Relaxed point defects in SiS2 (P-3m1)

Each is one defect in a periodic cell, named by the atoms that it adds and removes. Nearby atoms may have rearranged, and its site needn't be the most stable one. Unless it was free, the lattice is the bulk crystal's, which may come from another functional.

One interstitial C atom (CS36Si18, charge +2), loosely relaxed in r2SCAN+rVV10:
55
Lattice="9.8436 0 0 4.9218 8.5248 0 0 0 11.7876" pbc="T T T"
Si 3.296 0.02 0.038
Si 6.524 0.02 0.04
Si 1.653 2.862 0.04
Si 8.17 2.866 0.04
Si 3.269 5.661 0.042
Si 6.558 5.659 0.039
Si 9.833 5.689 0.133
C 9.828 0.003 0.897
S 3.26 1.894 1.311
S 6.548 1.894 1.312
S 4.905 4.74 1.31
S 8.172 4.73 1.415
S 11.481 4.739 1.408
S 6.44 7.639 1.445
S 9.833 7.588 1.407
S 13.208 7.639 1.432
S 9.826 1.771 1.453
S 1.633 0.97 4.602
S 4.914 0.968 4.589
S 8.195 0.97 4.602
S 3.271 3.813 4.587
S 6.557 3.814 4.59
S 9.836 3.81 4.605
S 4.914 6.653 4.603
S 8.194 6.654 4.606
S 11.477 6.655 4.605
Si 3.274 0.021 5.907
Si 6.543 0.021 5.906
Si 9.83 0.019 5.908
Si 4.908 2.86 5.889
Si 8.185 2.865 5.906
Si 11.476 2.865 5.906
Si 6.55 5.696 5.908
Si 9.83 5.702 5.915
Si 13.11 5.696 5.906
S 3.268 1.913 7.205
S 6.536 1.913 7.205
S 9.825 1.909 7.216
S 4.903 4.741 7.205
S 8.184 4.75 7.222
S 11.466 4.751 7.22
S 6.543 7.593 7.217
S 9.825 7.593 7.221
S 13.105 7.592 7.216
S 1.756 1.029 10.316
S 8.069 1.044 10.304
S 4.928 6.484 10.303
S 4.914 0.937 10.496
S 3.254 3.808 10.497
S 6.583 3.811 10.481
S 9.843 3.792 10.589
S 8.196 6.65 10.587
S 11.485 6.645 10.588
Si 9.829 0.003 10.827
Si 4.914 2.849 11.776

One interstitial C atom (CS36Si18, charge +4), loosely relaxed in r2SCAN+rVV10:
55
Lattice="9.8436 0 0 4.9218 8.5248 0 0 0 11.7876" pbc="T T T"
Si 6.531 0.146 0.032
Si 8.311 2.901 0.041
Si 3.406 5.55 0.022
Si 6.686 5.717 0.038
Si 9.947 5.72 0.081
S 3.365 1.923 1.274
S 9.957 1.902 1.3
S 6.627 1.951 1.349
S 5.015 4.736 1.344
S 6.639 7.64 1.298
S 11.588 4.721 1.361
S 8.299 4.771 1.365
S 9.899 7.643 1.358
S 13.116 7.56 1.63
C 13.594 7.857 3.216
S 8.274 0.76 4.085
S 4.8 6.811 4.085
S 4.9 0.929 4.511
S 1.658 0.976 4.507
S 3.242 3.805 4.513
S 11.307 6.546 4.532
S 6.588 3.821 4.645
S 9.733 3.752 4.646
S 8.097 6.58 4.645
Si 9.829 0.009 5.704
Si 4.882 2.831 5.822
Si 11.303 8.422 5.85
Si 3.229 0.007 5.865
Si 11.45 2.817 5.862
Si 12.93 5.6 5.853
Si 9.79 5.67 5.949
Si 8.175 3.039 6.129
Si 6.706 5.589 6.133
S 13.078 7.565 6.953
S 6.568 1.828 7.102
S 9.763 1.802 7.125
S 4.857 4.794 7.098
S 6.426 7.582 7.13
S 3.256 1.893 7.159
S 11.431 4.699 7.228
S 9.776 7.572 7.231
S 8.212 4.755 7.474
S 1.786 1.014 10.386
S 5.028 0.998 10.441
S 3.393 3.822 10.441
S 6.668 3.833 10.51
S 9.955 3.851 10.507
S 8.335 6.671 10.509
S 8.293 0.956 10.58
S 4.993 6.677 10.577
S 11.67 6.72 10.66
Si 0.257 0.13 11.666
Si 3.388 0.043 11.767
Si 1.744 2.883 11.77
Si 5.019 2.876 11.784

One interstitial C atom (CS36Si18), loosely relaxed in r2SCAN+rVV10:
55
Lattice="9.8436 0 0 4.9218 8.5248 0 0 0 11.7876" pbc="T T T"
C 9.448 1.659 0.857
S 6.478 1.832 1.244
S 3.233 1.927 1.176
S 4.895 4.719 1.226
S 8.196 4.676 1.243
S 11.493 4.669 1.18
S 9.794 7.543 1.245
S 13.034 7.535 1.247
S 6.515 7.594 1.24
S 10.173 2.083 2.212
S 4.946 0.961 4.65
S 3.302 3.805 4.642
S 6.598 3.813 4.641
S 4.956 6.658 4.642
S 11.504 6.654 4.649
S 1.706 0.951 4.712
S 8.248 0.979 4.651
S 9.875 3.854 4.708
S 8.236 6.656 4.673
Si 6.585 0.017 5.95
Si 4.947 2.859 5.942
Si 3.306 5.702 5.942
Si 0.031 0.013 5.972
Si 3.313 0.011 6.001
Si 1.671 2.863 5.992
Si 8.226 2.869 5.97
Si 6.59 5.703 5.958
Si 9.866 5.711 5.999
S 4.944 4.751 7.248
S 3.315 1.918 7.284
S 6.576 1.908 7.251
S 9.856 1.905 7.28
S 8.207 4.749 7.29
S 11.521 4.755 7.284
S 6.574 7.579 7.291
S 9.871 7.594 7.29
S 13.14 7.587 7.252
S 8.068 0.865 10.314
S 3.378 3.843 10.297
S 4.871 0.919 10.401
S 1.622 0.981 10.413
S 9.864 3.742 10.417
S 6.581 3.768 10.413
S 8.181 6.61 10.415
S 11.439 6.589 10.403
S 4.914 6.655 10.414
Si 1.811 2.935 11.484
Si 9.726 0.007 11.697
Si 8.147 2.726 11.703
Si 4.941 2.819 11.7
Si 9.806 5.646 11.728
Si 13.121 5.707 11.703
Si 8.159 8.502 11.724
Si 11.425 8.484 11.691
Si 6.554 5.674 11.751

One interstitial C atom (CS36Si18, charge -1, atomic moments summing to 0.5 μB), loosely relaxed in r2SCAN+rVV10:
55
Lattice="9.8436 0 0 4.9218 8.5248 0 0 0 11.7876" pbc="T T T"
Si 3.229 0.003 0.004
Si 9.818 5.638 0.006
Si 6.559 5.682 0.011
Si 1.734 2.897 0.094
C 9.29 1.574 0.811
S 6.494 1.842 1.214
S 13.043 7.552 1.217
S 3.388 1.921 1.306
S 4.922 4.741 1.268
S 8.193 4.657 1.28
S 11.559 4.819 1.308
S 6.491 7.609 1.278
S 9.799 7.553 1.266
S 10.352 2.192 1.91
S 1.699 0.951 4.649
S 4.955 0.957 4.612
S 8.251 0.975 4.607
S 3.31 3.803 4.606
S 6.6 3.808 4.611
S 9.877 3.839 4.649
S 8.234 6.649 4.631
S 4.958 6.651 4.611
S 11.512 6.652 4.613
Si 0.032 0.011 5.93
Si 3.313 0.011 5.949
Si 6.593 0.015 5.915
Si 1.672 2.856 5.94
Si 4.949 2.854 5.913
Si 8.232 2.86 5.93
Si 3.308 5.695 5.913
Si 6.591 5.697 5.929
Si 9.872 5.701 5.95
S 3.31 1.911 7.244
S 6.577 1.906 7.22
S 9.864 1.902 7.243
S 4.944 4.744 7.225
S 11.52 4.743 7.244
S 9.871 7.587 7.244
S 13.145 7.58 7.221
S 8.217 4.741 7.251
S 6.579 7.58 7.252
S 8.033 0.851 10.244
S 4.842 0.914 10.418
S 6.554 3.786 10.427
S 4.912 6.632 10.428
S 11.415 6.58 10.418
S 3.279 3.792 10.464
S 8.177 6.616 10.482
S 1.617 1.021 10.554
S 9.889 3.731 10.554
Si 9.696 0.005 11.671
Si 8.129 2.71 11.674
Si 4.93 2.82 11.74
Si 13.108 5.706 11.741
Si 11.423 8.491 11.664

One interstitial C atom (CS36Si18, charge +1, atomic moments summing to 0.5 μB), relaxed in r2SCAN+rVV10:
55
Lattice="9.8436 0 0 4.9218 8.5248 0 0 0 11.7876" pbc="T T T"
Si 3.309 0.026 0.044
Si 6.515 0.009 0.044
Si 1.668 2.867 0.044
Si 8.173 2.861 0.039
Si 6.556 5.668 0.031
Si 13.099 5.659 0.038
Si 9.838 5.692 0.121
C 14.734 8.515 0.902
S 3.283 1.917 1.327
S 6.56 1.914 1.309
S 4.92 4.754 1.302
S 9.806 1.76 1.445
S 8.16 4.731 1.403
S 11.489 4.745 1.409
S 6.42 7.635 1.441
S 9.837 7.599 1.408
S 13.204 7.641 1.428
S 1.634 0.971 4.602
S 4.915 0.969 4.592
S 8.191 0.971 4.606
S 3.273 3.814 4.59
S 6.555 3.813 4.591
S 9.835 3.811 4.599
S 4.911 6.652 4.608
S 8.194 6.653 4.602
S 11.477 6.654 4.606
Si 3.275 0.019 5.905
Si 6.543 0.019 5.91
Si 9.83 0.019 5.908
Si 4.909 2.86 5.893
Si 8.186 2.865 5.906
Si 11.474 2.866 5.904
Si 6.551 5.695 5.908
Si 9.83 5.701 5.912
Si 13.108 5.695 5.911
S 3.267 1.911 7.203
S 6.538 1.912 7.207
S 9.827 1.909 7.212
S 4.903 4.741 7.208
S 8.186 4.748 7.221
S 11.464 4.749 7.222
S 6.545 7.591 7.212
S 9.824 7.59 7.222
S 13.105 7.591 7.219
S 1.748 1.022 10.322
S 8.082 1.043 10.31
S 4.934 6.496 10.302
S 4.922 0.931 10.499
S 3.261 3.809 10.492
S 6.585 3.811 10.49
S 9.826 3.782 10.591
S 8.184 6.626 10.581
S 11.481 6.633 10.571
Si 9.836 0.01 10.836
Si 4.909 2.848 11.786

One interstitial C atom (CS36Si18, charge +3, atomic moments summing to 0.5 μB), loosely relaxed in r2SCAN+rVV10:
55
Lattice="9.8436 0 0 4.9218 8.5248 0 0 0 11.7876" pbc="T T T"
Si 3.367 0.047 0.032
Si 6.534 0.134 0.042
Si 1.729 2.884 0.034
Si 5.002 2.882 0.029
Si 3.387 5.582 0.044
Si 0.174 0.095 0.059
Si 8.295 2.904 0.075
Si 6.665 5.724 0.075
Si 9.933 5.729 0.084
S 3.356 1.93 1.323
S 6.611 1.95 1.372
S 9.946 1.954 1.372
S 4.998 4.74 1.373
S 8.289 4.78 1.387
S 11.582 4.758 1.373
S 6.669 7.626 1.371
S 9.918 7.642 1.372
S 13.254 7.647 1.549
C 13.559 7.828 3.237
S 8.175 0.71 4.157
S 4.707 6.733 4.159
S 11.308 6.533 4.444
S 1.61 0.935 4.512
S 4.864 0.933 4.458
S 3.237 3.75 4.455
S 9.748 3.74 4.613
S 6.607 3.818 4.598
S 8.108 6.578 4.619
Si 13.01 5.643 5.699
Si 11.391 8.446 5.7
Si 3.249 0.006 5.84
Si 1.625 2.816 5.836
Si 4.89 2.826 5.762
Si 14.745 8.516 5.77
Si 9.828 5.675 5.897
Si 8.203 3.034 6.087
Si 6.727 5.59 6.092
S 6.587 1.829 7.026
S 4.879 4.791 7.029
S 13.072 7.547 6.959
S 9.788 1.822 7.137
S 3.273 1.892 7.134
S 11.492 4.722 7.139
S 6.47 7.571 7.14
S 9.836 7.59 7.141
S 8.238 4.756 7.43
S 1.722 0.991 10.498
S 5.003 1.006 10.478
S 3.375 3.822 10.479
S 6.655 3.839 10.542
S 9.944 3.847 10.54
S 8.307 6.683 10.539
S 8.285 0.967 10.62
S 4.982 6.685 10.619
S 11.638 6.714 10.641
